Relaxed crystal structures

ZnInS2 (P-3m1), relaxed in r2SCAN+rVV10:
{"group": "P-3m1", "cell": {"a": 3.809, "c": 13.757}, "sites": [["In", "1a", 0, 0, 0], ["In", "1b", 0, 0, 0.5], ["S", "2d", "1/3", "2/3", 0.1023], ["Zn", "2d", "1/3", "2/3", 0.2703], ["S", "2d", "2/3", "1/3", 0.3314]]}

Zn4HfS6 (P2/m), relaxed in r2SCAN+rVV10:
{"group": "P2/m", "cell": {"a": 6.288, "b": 3.757, "c": 19.474, "beta": 95.25}, "sites": [["Hf", "1a", 0, 0, 0], ["Hf", "1e", 0.5, 0.5, 0], ["S", "2m", 0.683, 0, 0.0746], ["S", "2n", 0.1865, 0.5, 0.0706], ["Zn", "2m", 0.8, 0, 0.2341], ["S", "2m", 0.1401, 0, 0.2138], ["S", "2n", 0.6384, 0.5, 0.2704], ["Zn", "2n", 0.2606, 0.5, 0.2714], ["S", "2n", 0.1684, 0.5, 0.3857], ["Zn", "2n", 0.7988, 0.5, 0.3855], ["S", "2m", 0.6866, 0, 0.4399], ["Zn", "2m", 0.3112, 0, 0.4394]]}

Cu2ZnS3 (P63/mmc), relaxed in r2SCAN+rVV10:
{"group": "P6_3/mmc", "cell": {"a": 3.851, "c": 16.22}, "sites": [["Zn", "2d", "2/3", "1/3", 0.25], ["Cu", "4f", "1/3", "2/3", 0.0997], ["S", "2c", "1/3", "2/3", 0.25], ["S", "4e", 0, 0, 0.067]]}

Zn5SnS6 (C2/m), relaxed in r2SCAN+rVV10:
{"group": "C2/m", "cell": {"a": 41.578, "b": 3.821, "c": 6.204, "beta": 93.88}, "sites": [["Sn", "4i", 0.2262, 0, 0.2955], ["S", "4i", 0.2134, 0, 0.8825], ["S", "4i", 0.6846, 0, 0.3784], ["Zn", "4i", 0.6858, 0, 0.7631], ["Zn", "4i", 0.6319, 0, 0.2218], ["S", "4i", 0.6323, 0, 0.8486], ["S", "4i", 0.106, 0, 0.3368], ["Zn", "4i", 0.1065, 0, 0.7115], ["Zn", "4i", 0.0529, 0, 0.1894], ["S", "4i", 0.0537, 0, 0.8152], ["S", "4i", 0.5272, 0, 0.2981], ["Zn", "4i", 0.5289, 0, 0.678]]}

PbZn5S6 (C2/m), relaxed in r2SCAN+rVV10:
{"group": "C2/m", "cell": {"a": 41.749, "b": 3.84, "c": 6.232, "beta": 93.5}, "sites": [["Pb", "4i", 0.2264, 0, 0.2841], ["S", "4i", 0.2127, 0, 0.8583], ["S", "4i", 0.6827, 0, 0.3696], ["Zn", "4i", 0.6841, 0, 0.7484], ["Zn", "4i", 0.6306, 0, 0.2154], ["S", "4i", 0.6313, 0, 0.8431], ["S", "4i", 0.1051, 0, 0.332], ["Zn", "4i", 0.1058, 0, 0.7058], ["Zn", "4i", 0.0522, 0, 0.1864], ["S", "4i", 0.0533, 0, 0.813], ["S", "4i", 0.5271, 0, 0.2974], ["Zn", "4i", 0.5289, 0, 0.6761]]}

Zn5TeS6 (P42/mmc), relaxed in r2SCAN+rVV10:
{"group": "P4_2/mmc", "cell": {"a": 3.844, "c": 33.821}, "sites": [["Zn", "2e", 0, 0, 0.25], ["Zn", "4g", 0, 0, 0.0935], ["Zn", "4h", 0.5, 0.5, 0.1719], ["Te", "2b", 0.5, 0.5, 0], ["S", "4i", 0, 0.5, 0.0555], ["S", "4i", 0, 0.5, 0.2109], ["S", "4i", 0, 0.5, 0.3672]]}

Zn5TeS6 (C2/c), relaxed in r2SCAN+rVV10:
{"group": "C2/c", "cell": {"a": 5.43, "b": 5.43, "c": 33.511, "beta": 92.66}, "sites": [["Te", "4a", 0, 0, 0], ["S", "8f", 0.6869, 0.8283, 0.053], ["Zn", "8f", 0.4451, 0.0813, 0.0918], ["S", "8f", 0.7166, 0.3212, 0.1314], ["Zn", "8f", 0.9779, 0.0711, 0.171], ["S", "8f", 0.7387, 0.8216, 0.2105], ["Zn", "4e", 0, 0.5717, 0.25]]}

Zn9SnS10 (C2), relaxed in r2SCAN:
{"group": "C2", "cell": {"a": 5.462, "b": 5.349, "c": 27.793, "beta": 93.64}, "sites": [["Zn", "2a", 0, 0, 0], ["Zn", "4c", 0.0313, 0.5, 0.0968], ["Zn", "4c", 0.0626, 0, 0.1936], ["Zn", "4c", 0.0934, 0.5003, 0.2904], ["Zn", "4c", 0.1329, 0.9945, 0.3872], ["Sn", "2b", 0, 0.5761, 0.5], ["S", "4c", 0.1187, 0.2316, 0.5638], ["S", "4c", 0.1404, 0.7509, 0.6612], ["S", "4c", 0.1718, 0.2499, 0.758], ["S", "4c", 0.203, 0.75, 0.8548], ["S", "4c", 0.2343, 0.25, 0.9516]]}

PbZn11S12 (C2), relaxed in r2SCAN+rVV10:
{"group": "C2", "cell": {"a": 5.412, "b": 5.344, "c": 33.137, "beta": 93.23}, "sites": [["Zn", "2a", 0, 0, 0], ["Zn", "4c", 0.0279, 0.5, 0.081], ["Zn", "4c", 0.0558, 0, 0.1619], ["Zn", "4c", 0.0838, 0.4999, 0.2429], ["Zn", "4c", 0.1112, 0.0003, 0.3238], ["Zn", "4c", 0.1483, 0.4926, 0.4047], ["Pb", "2b", 0, 0.116, 0.5], ["S", "4c", 0.236, 0.25, 0.9595], ["S", "4c", 0.2081, 0.75, 0.8786], ["S", "4c", 0.1802, 0.25, 0.7976], ["S", "4c", 0.1522, 0.7499, 0.7166], ["S", "4c", 0.1244, 0.2507, 0.6357], ["S", "4c", 0.0998, 0.7358, 0.5538]]}

Zn9GeS10 (C2221), relaxed in r2SCAN:
{"group": "C222_1", "cell": {"a": 5.476, "b": 5.318, "c": 54.892}, "sites": [["Zn", "4a", 0.1436, 0, 0], ["Zn", "8c", 0.1436, 0.5, 0.049], ["Zn", "8c", 0.1436, 0, 0.098], ["Zn", "8c", 0.1431, 0.5002, 0.1471], ["Zn", "8c", 0.1521, 0.9949, 0.1961], ["Ge", "4b", 0, 0.5414, 0.25], ["S", "8c", 0.8936, 0.25, 0.0245], ["S", "8c", 0.8936, 0.75, 0.0735], ["S", "8c", 0.8936, 0.2499, 0.1225], ["S", "8c", 0.894, 0.7512, 0.1716], ["S", "8c", 0.8818, 0.2286, 0.2207]]}

Na2Zn11S12 (P-4m2), relaxed in r2SCAN:
{"group": "P-4m2", "cell": {"a": 3.822, "c": 33.383}, "sites": [["Zn", "1a", 0, 0, 0], ["Zn", "2f", 0.5, 0.5, 0.0804], ["Zn", "2e", 0, 0, 0.1608], ["Zn", "2f", 0.5, 0.5, 0.2412], ["Zn", "2e", 0, 0, 0.3217], ["Zn", "2f", 0.5, 0.5, 0.4018], ["S", "2g", 0, 0.5, 0.0402], ["S", "2g", 0, 0.5, 0.8794], ["S", "2g", 0, 0.5, 0.201], ["S", "2g", 0, 0.5, 0.7185], ["S", "2g", 0, 0.5, 0.3618], ["S", "2g", 0, 0.5, 0.5552], ["Na", "2g", 0, 0.5, 0.4695]]}

Na2Zn11S12 (P-4m2), relaxed in r2SCAN+rVV10:
{"group": "P-4m2", "cell": {"a": 3.807, "c": 33.255}, "sites": [["Zn", "1a", 0, 0, 0], ["Zn", "2f", 0.5, 0.5, 0.0804], ["Zn", "2e", 0, 0, 0.1608], ["Zn", "2f", 0.5, 0.5, 0.2413], ["Zn", "2e", 0, 0, 0.3217], ["Zn", "2f", 0.5, 0.5, 0.4018], ["S", "2g", 0, 0.5, 0.0402], ["S", "2g", 0, 0.5, 0.8794], ["S", "2g", 0, 0.5, 0.201], ["S", "2g", 0, 0.5, 0.7185], ["S", "2g", 0, 0.5, 0.3618], ["S", "2g", 0, 0.5, 0.5551], ["Na", "2g", 0, 0.5, 0.4696]]}

K2Zn13S14 (P-4m2), relaxed in r2SCAN:
{"group": "P-4m2", "cell": {"a": 3.868, "c": 39.235}, "sites": [["Zn", "1a", 0, 0, 0], ["Zn", "2f", 0.5, 0.5, 0.0674], ["Zn", "2e", 0, 0, 0.1349], ["Zn", "2f", 0.5, 0.5, 0.2023], ["Zn", "2e", 0, 0, 0.2697], ["Zn", "2f", 0.5, 0.5, 0.3372], ["Zn", "2e", 0, 0, 0.4042], ["S", "2g", 0, 0.5, 0.0337], ["S", "2g", 0, 0.5, 0.8989], ["S", "2g", 0, 0.5, 0.1686], ["S", "2g", 0, 0.5, 0.764], ["S", "2g", 0, 0.5, 0.3034], ["S", "2g", 0, 0.5, 0.6292], ["S", "2g", 0, 0.5, 0.44], ["K", "2g", 0, 0.5, 0.5294]]}

Na2Zn5S6 (P-4m2), relaxed in r2SCAN+rVV10:
{"group": "P-4m2", "cell": {"a": 3.816, "c": 17.168}, "sites": [["Zn", "1a", 0, 0, 0], ["Zn", "2f", 0.5, 0.5, 0.1554], ["Zn", "2e", 0, 0, 0.3101], ["S", "2g", 0, 0.5, 0.0777], ["S", "2g", 0, 0.5, 0.7671], ["S", "2g", 0, 0.5, 0.3935], ["Na", "2g", 0, 0.5, 0.559]]}

Na2Zn11S12 (P-3m1), relaxed in r2SCAN+rVV10:
{"group": "P-3m1", "cell": {"a": 7.592, "c": 19.372}, "sites": [["Na", "1b", 0, 0, 0.5], ["Na", "3f", 0.5, 0, 0.5], ["Zn", "6i", 0.1646, 0.8354, 0.0548], ["S", "2d", "1/3", "2/3", 0.085], ["S", "6i", 0.8242, 0.1758, 0.0762], ["Zn", "2d", "1/3", "2/3", 0.2043], ["Zn", "6i", 0.832, 0.168, 0.197], ["S", "2d", "2/3", "1/3", 0.2393], ["S", "6i", 0.1647, 0.8353, 0.2391], ["Zn", "2d", "2/3", "1/3", 0.3587], ["Zn", "6i", 0.1657, 0.8343, 0.3589], ["S", "2d", "1/3", "2/3", 0.4026], ["S", "6i", 0.8332, 0.1668, 0.4041]]}

Na2Zn11S12 (P42/nmc), relaxed in r2SCAN+rVV10:
{"group": "P4_2/nmc", "origin": 1, "cell": {"a": 3.808, "c": 66.482}, "sites": [["Zn", "2a", 0, 0, 0], ["Zn", "4c", 0, 0, 0.5402], ["Zn", "4c", 0, 0, 0.0804], ["Zn", "4c", 0, 0, 0.6207], ["Zn", "4c", 0, 0, 0.1609], ["Zn", "4c", 0, 0, 0.701], ["S", "4d", 0, 0.5, 0.0201], ["S", "4d", 0, 0.5, 0.9397], ["S", "4d", 0, 0.5, 0.1005], ["S", "4d", 0, 0.5, 0.8592], ["S", "4d", 0, 0.5, 0.1809], ["S", "4d", 0, 0.5, 0.7775], ["Na", "4d", 0, 0.5, 0.2348]]}
